Relaxed crystal structures

Gd2SnO5 (R-3m), relaxed in r2SCAN+rVV10:
{"group": "R-3m", "cell": {"a": 3.639, "c": 26.862}, "sites": [["Gd", "6c", 0, 0, 0.2219], ["Sn", "3a", 0, 0, 0], ["O", "3b", 0, 0, 0.5], ["O", "6c", 0, 0, 0.0851], ["O", "6c", 0, 0, 0.3079]]}

Gd2SnO5 (Pnma), relaxed in r2SCAN+rVV10:
{"group": "Pnma", "cell": {"a": 10.639, "b": 3.786, "c": 11.549}, "sites": [["Gd", "4c", 0.121, 0.25, 0.2265], ["Gd", "4c", 0.1305, 0.25, 0.5619], ["Sn", "4c", 0.1657, 0.25, 0.8897], ["O", "4c", 0.4966, 0.25, 0.1043], ["O", "4c", 0.2303, 0.25, 0.0515], ["O", "4c", 0.2479, 0.25, 0.7326], ["O", "4c", 0.4896, 0.25, 0.6537], ["O", "4c", 0.2634, 0.25, 0.3911]]}

Gd2SnO5 (P21/c), relaxed in r2SCAN+rVV10:
{"group": "P2_1/c", "cell": {"a": 7.418, "b": 5.409, "c": 11.223, "beta": 106.38}, "sites": [["Sn", "2a", 0, 0, 0], ["Sn", "2b", 0.5, 0, 0], ["Gd", "4e", 0.3407, 0.5, 0.1334], ["Gd", "4e", 0.8485, 0.4347, 0.1844], ["O", "4e", 0.2493, 0.8374, -0.0065], ["O", "4e", 0.1186, 0.2176, 0.1504], ["O", "4e", 1.0362, 0.7197, 0.1333], ["O", "4e", 0.556, 0.1778, 0.1804], ["O", "4e", 0.6169, 0.676, 0.0721]]}

Gd2SnO5 (Cm), relaxed in r2SCAN+rVV10:
{"group": "Cm", "cell": {"a": 12.757, "b": 7.39, "c": 9.256, "beta": 95.24}, "sites": [["Gd", "2a", 0, 0, 0], ["Gd", "2a", 0.1521, 0, 0.7001], ["Gd", "2a", 0.3142, 0, 0.4013], ["Gd", "2a", 0.5059, 0, 0.9843], ["Gd", "4b", 0.0627, 0.249, 0.3455], ["Gd", "4b", 0.2507, 0.243, 0.0602], ["Sn", "2a", 0.6462, 0, 0.699], ["Sn", "2a", 0.8329, 0, 0.3816], ["Sn", "4b", 0.3973, 0.2552, 0.7044], ["O", "2a", 0.1385, 0, 0.4458], ["O", "2a", 0.1775, 0, 0.942], ["O", "2a", 0.3461, 0, 0.6563], ["O", "2a", 0.3714, 0, 0.1825], ["O", "2a", 0.5754, 0, 0.4795], ["O", "2a", 0.6968, 0, 0.9404], ["O", "2a", 0.9299, 0, 0.2226], ["O", "2a", 0.9636, 0, 0.7397], ["O", "4b", 0.0507, 0.3067, 0.7655], ["O", "4b", 0.0743, 0.2548, 0.11], ["O", "4b", 0.2398, 0.2927, 0.6545], ["O", "4b", 0.2405, 0.2918, 0.3083], ["O", "4b", 0.386, 0.2427, 0.9226], ["O", "4b", 0.4165, 0.2904, 0.4845]]}

Gd2SnO5 (Cm), relaxed in r2SCAN+rVV10:
{"group": "Cm", "cell": {"a": 13.172, "b": 7.374, "c": 9.13, "beta": 90.31}, "sites": [["Gd", "2a", 0, 0, 0], ["Gd", "2a", 0.1715, 0, 0.7017], ["Gd", "4b", 0.2645, 0.245, 0.0228], ["Gd", "2a", 0.3205, 0, 0.3638], ["Gd", "2a", 0.8253, 0, 0.3425], ["Gd", "4b", 0.091, 0.2585, 0.3856], ["Sn", "2a", 0.4989, 0, 0.0323], ["Sn", "2a", 0.6655, 0, 0.7089], ["Sn", "4b", 0.4176, 0.2472, 0.6855], ["O", "2a", 0.156, 0, 0.4577], ["O", "2a", 0.1683, 0, 0.9444], ["O", "2a", 0.3536, 0, 0.6359], ["O", "2a", 0.3557, 0, 0.1226], ["O", "2a", 0.6426, 0, 0.9359], ["O", "2a", 0.6794, 0, 0.4747], ["O", "2a", 0.8467, 0, 0.0963], ["O", "2a", 0.9699, 0, 0.741], ["O", "4b", 0.0385, 0.2716, 0.1545], ["O", "4b", 0.0717, 0.2894, 0.6568], ["O", "4b", 0.2413, 0.2464, 0.2675], ["O", "4b", 0.2661, 0.2929, 0.7421], ["O", "4b", 0.4183, 0.2738, 0.4579], ["O", "4b", 0.4318, 0.2058, 0.9065]]}

Gd2SnO5 (P212121), relaxed in r2SCAN+rVV10:
{"group": "P2_12_12_1", "cell": {"a": 7.402, "b": 10.805, "c": 5.389}, "sites": [["Sn", "4a", 0.891, 0.2513, 0.0119], ["Gd", "4a", 0.1354, 0.3863, 0.501], ["Gd", "4a", 0.6365, 0.4321, 0.4263], ["O", "4a", 0.1364, 0.2477, 0.847], ["O", "4a", 0.9213, 0.4188, 0.209], ["O", "4a", 0.8461, 0.3764, 0.7212], ["O", "4a", 0.3501, 0.4212, 0.1731], ["O", "4a", 0.447, 0.3195, 0.649]]}

Gd2SnO5 (P21/c), relaxed in r2SCAN+rVV10:
{"group": "P2_1/c", "cell": {"a": 9.077, "b": 5.743, "c": 7.952, "beta": 101.61}, "sites": [["Sn", "4e", 0.1537, 0.7596, 0.2887], ["Gd", "4e", 0.1927, 0.2449, 0.0344], ["Gd", "4e", 0.4701, 0.7546, 0.1233], ["O", "4e", 1.0444, 1.0809, 0.2925], ["O", "4e", 0.3345, -0.0331, 0.3948], ["O", "4e", 0.2782, 0.4721, 0.2644], ["O", "4e", 0.1526, 0.8448, 0.0367], ["O", "4e", 0.4279, 0.1395, 0.1043]]}

Gd2SnO5 (Cm), relaxed in r2SCAN+rVV10:
{"group": "Cm", "cell": {"a": 13.058, "b": 7.407, "c": 18.359, "beta": 89.91}, "sites": [["Gd", "2a", 0.503, 0, 0.002], ["Sn", "2a", 0.0044, 0, 0.0012], ["Sn", "4b", 0.7576, 0.2487, 0.996], ["O", "2a", 0.6967, 0, 0.9712], ["O", "4b", 0.4112, 0.2861, 0.9809], ["O", "2a", 0.3102, 0, 0.0241], ["O", "4b", 0.6053, 0.2934, 0.0184], ["O", "2a", 0.5058, 0, 0.1235], ["O", "2a", 0.9834, 0, 0.1112], ["O", "4b", 0.7659, 0.2093, 0.1073], ["Sn", "2a", 0.8382, 0, 0.161], ["Gd", "2a", 0.3378, 0, 0.1606], ["Gd", "4b", 0.5907, 0.2485, 0.1639], ["O", "2a", 0.1737, 0, 0.2017], ["O", "2a", 0.6998, 0, 0.2165], ["O", "4b", 0.908, 0.2127, 0.2134], ["Gd", "2a", 0.1751, 0, 0.3252], ["Sn", "2a", 0.6699, 0, 0.3279], ["Sn", "4b", 0.4211, 0.2485, 0.3229], ["O", "2a", 0.362, 0, 0.2953], ["O", "4b", 0.0745, 0.2914, 0.2961], ["O", "2a", 0.9775, 0, 0.3494], ["O", "4b", 0.268, 0.291, 0.3514], ["O", "2a", 0.1703, 0, 0.4466], ["O", "2a", 0.6426, 0, 0.4419], ["O", "4b", 0.4386, 0.2079, 0.4312], ["Gd", "2a", 0.0032, 0, 0.4785], ["Gd", "4b", 0.2651, 0.2474, 0.4869], ["Sn", "2a", 0.5017, 0, 0.4943], ["O", "2a", 0.3534, 0, 0.5328], ["O", "2a", 0.8478, 0, 0.5241], ["O", "4b", 0.0364, 0.2748, 0.5577], ["O", "4b", 0.2447, 0.2504, 0.6086], ["Gd", "2a", 0.3288, 0, 0.6516], ["Gd", "2a", 0.8299, 0, 0.6488], ["Gd", "4b", 0.098, 0.2569, 0.6728], ["O", "2a", 0.1734, 0, 0.7081], ["O", "2a", 0.6849, 0, 0.7131], ["O", "4b", 0.4094, 0.2522, 0.7145], ["O", "4b", 0.5868, 0.2431, 0.7964], ["Gd", "2a", 0.6611, 0, 0.8404], ["Gd", "2a", 0.162, 0, 0.8309], ["Gd", "4b", 0.429, 0.2535, 0.8388], ["O", "2a", 0.4912, 0, 0.8811], ["O", "2a", 0.0068, 0, 0.8853], ["O", "4b", 0.7616, 0.2746, 0.8812]]}

Gd2SnO5 (Cm), relaxed in r2SCAN+rVV10:
{"group": "Cm", "cell": {"a": 12.842, "b": 7.411, "c": 18.127, "beta": 96.78}, "sites": [["Gd", "2a", 0.5, 0, 0], ["Sn", "2a", -0.0016, 0, 0.0002], ["Sn", "4b", 0.7464, 0.2487, -0.0035], ["O", "2a", 0.6848, 0, 0.9711], ["O", "4b", 0.3966, 0.2891, 0.9717], ["O", "2a", 0.3052, 0, 0.0184], ["O", "4b", 0.5984, 0.2883, 0.0241], ["O", "2a", 0.518, 0, 0.1243], ["O", "2a", 0.9916, 0, 0.1113], ["O", "4b", 0.7801, 0.2128, 0.1091], ["Sn", "2a", 0.8581, 0, 0.1647], ["Gd", "2a", 0.3593, 0, 0.1678], ["Gd", "4b", 0.6092, 0.2491, 0.1682], ["O", "2a", 0.199, 0, 0.207], ["O", "2a", 0.7268, 0, 0.2192], ["O", "4b", 0.9378, 0.2102, 0.2196], ["Gd", "2a", 0.221, 0, 0.3343], ["Sn", "2a", 0.7198, 0, 0.3331], ["Sn", "4b", 0.4697, 0.2502, 0.3326], ["O", "2a", 0.4083, 0, 0.3017], ["O", "4b", 0.1178, 0.2907, 0.3023], ["O", "2a", 0.0324, 0, 0.3603], ["O", "4b", 0.3203, 0.2885, 0.3591], ["O", "2a", 0.2416, 0, 0.4579], ["O", "2a", 0.7117, 0, 0.4446], ["O", "4b", 0.501, 0.2089, 0.4438], ["Sn", "2a", 0.5807, 0, 0.5004], ["Gd", "2a", 0.0804, 0, 0.4999], ["Gd", "4b", 0.333, 0.25, 0.502], ["O", "2a", 0.9225, 0, 0.5393], ["O", "2a", 0.448, 0, 0.5546], ["O", "4b", 0.6605, 0.2184, 0.5525], ["O", "2a", 0.617, 0, 0.6951], ["O", "2a", 0.1049, 0, 0.6435], ["O", "4b", 0.3524, 0.2483, 0.6366], ["Gd", "2a", 0.4419, 0, 0.6768], ["Gd", "2a", 0.9404, 0, 0.6698], ["Gd", "4b", 0.1955, 0.2471, 0.672], ["O", "2a", 0.294, 0, 0.7569], ["O", "2a", 0.8111, 0, 0.7731], ["O", "4b", 0.5244, 0.2729, 0.7615], ["Gd", "2a", 0.1321, 0, 0.8187], ["Gd", "2a", 0.6394, 0, 0.8308], ["Gd", "4b", 0.3908, 0.258, 0.84], ["O", "2a", 0.4818, 0, 0.8747], ["O", "2a", 0.0005, 0, 0.8872], ["O", "4b", 0.2184, 0.2334, 0.8778]]}

Gd2SnO5 (R3m), relaxed in r2SCAN+rVV10:
{"group": "R3m", "cell": {"a": 7.402, "c": 54.136}, "sites": [["Gd", "3a", 0, 0, 0], ["Gd", "9b", 0.1666, 0.8334, 0.0552], ["Gd", "3a", 0, 0, 0.4438], ["Gd", "9b", 0.5011, 0.4989, 0.166], ["Gd", "3a", 0, 0, 0.8898], ["Gd", "9b", 0.1698, 0.8302, 0.2229], ["Gd", "3a", 0, 0, 0.2708], ["Gd", "9b", 0.5019, 0.4981, 0.2785], ["Sn", "9b", 0.4996, 0.5004, 0.9979], ["Sn", "3a", 0, 0, 0.7203], ["Sn", "9b", 0.8331, 0.1669, 0.1098], ["Sn", "3a", 0, 0, 0.1656], ["O", "9b", 0.807, 0.193, 0.9892], ["O", "9b", 0.1933, 0.8067, 0.0062], ["O", "9b", 0.5252, 0.4748, 0.0353], ["O", "9b", 0.8067, 0.1933, 0.072], ["O", "9b", 0.1396, 0.8604, 0.0995], ["O", "9b", 0.5255, 0.4745, 0.1187], ["O", "9b", 0.8602, 0.1398, 0.1468], ["O", "9b", 0.1445, 0.8555, 0.1829], ["O", "9b", 0.4983, 0.5017, 0.2116], ["O", "9b", 0.8162, 0.1838, 0.2536], ["O", "9b", 0.1496, 0.8504, 0.2922], ["O", "3a", 0, 0, 0.0412], ["O", "3a", 0, 0, 0.4014], ["O", "3a", 0, 0, 0.4848], ["O", "3a", 0, 0, 0.8456], ["O", "3a", 0, 0, 0.2272], ["O", "3a", 0, 0, 0.5875], ["O", "3a", 0, 0, 0.9596]]}

Gd2SnO5 (Pbam), relaxed in r2SCAN+rVV10:
{"group": "Pbam", "cell": {"a": 6.269, "b": 9.439, "c": 3.268}, "sites": [["Gd", "4g", 0.0408, 0.3314, 0], ["Sn", "2b", 0, 0, 0.5], ["O", "2d", 0, 0.5, 0.5], ["O", "4g", 0.1683, 0.084, 0], ["O", "4h", 0.161, 0.8071, 0.5]]}

Gd2SnO5 (C2/m), relaxed in r2SCAN+rVV10:
{"group": "C2/m", "cell": {"a": 11.652, "b": 6.088, "c": 8.229, "beta": 128.77}, "sites": [["Gd", "4i", 0.1409, 0, 0.4733], ["Gd", "4i", 0.3342, 0, 0.2528], ["Sn", "4g", 0, 0.2531, 0], ["O", "4h", 0, 0.2533, 0.5], ["O", "4i", 0.0775, 0, 0.9169], ["O", "4i", 0.4209, 0, 0.075], ["O", "8j", 0.1953, 0.2344, 0.2946]]}
